Relaxed surfaces of MgSn2O3 (R-3)

Miller indices refer to the conventional cell with roughly a = 5.5 Å, c = 24.9 Å. A slab's termination, or an adsorbate's site, needn't be the most stable one. Unless it was free, the lattice is the bulk crystal's, which may come from another functional.

A (0001) slab (4 Mg, 12 O and 8 Sn atoms), relaxed in r2SCAN:
24
Lattice="5.3449 0 0 -2.6724 4.6288 0 0 0 29.1959" pbc="T T F"
Sn 0 0 7.16
Sn 0 3.086 7.633
O 3.735 0 8.576
O 0.805 1.394 8.576
O -1.868 3.235 8.576
Mg 2.672 1.543 9.454
Mg 0 0 10.095
O 1.868 0.149 10.973
O 4.282 1.543 10.973
O 1.868 2.937 10.973
Sn 0 3.086 11.916
Sn 2.672 1.543 12.389
Sn 0 3.086 16.807
Sn 2.672 1.543 17.28
O 0.805 1.692 18.223
O -1.609 3.086 18.223
O 0.805 4.48 18.223
Mg 0 0 19.101
Mg 0 3.086 19.742
O 1.609 0 20.62
O -0.805 1.394 20.62
O 1.868 3.235 20.62
Sn 2.672 1.543 21.563
Sn 0 0 22.036
